Relaxed surfaces of NaRbNiAs2 (Cmcm)

Miller indices refer to the conventional cell with roughly a = 6.6 Å, b = 12.2 Å, c = 5.8 Å. A slab's termination, or an adsorbate's site, needn't be the most stable one. Unless it was free, the lattice is the bulk crystal's, which may come from another functional.

A (110) slab (8 As, 4 Na, 4 Ni and 4 Rb atoms), relaxed in r2SCAN:
20
Lattice="5.6857 0 0 0 7.1333 0 0 0 26.5385" pbc="T T F"
Rb 4.264 0.72 7.944
As 4.264 4.119 8.56
Na 1.421 5.34 9.132
As 1.421 1.527 9.696
Ni 2.878 3.26 10.281
Ni 5.651 3.26 10.281
As 4.264 5.084 10.769
Na 4.264 1.011 11.524
As 1.421 2.479 11.937
Rb 1.421 6.007 12.633
Rb 4.264 3.621 13.905
As 4.264 0.016 14.601
Na 1.421 1.484 15.015
As 1.421 4.544 15.769
Ni 0.035 6.368 16.257
Ni 2.808 6.368 16.257
As 4.264 0.968 16.843
Na 4.264 4.288 17.406
As 1.421 5.509 17.978
Rb 1.421 1.775 18.595
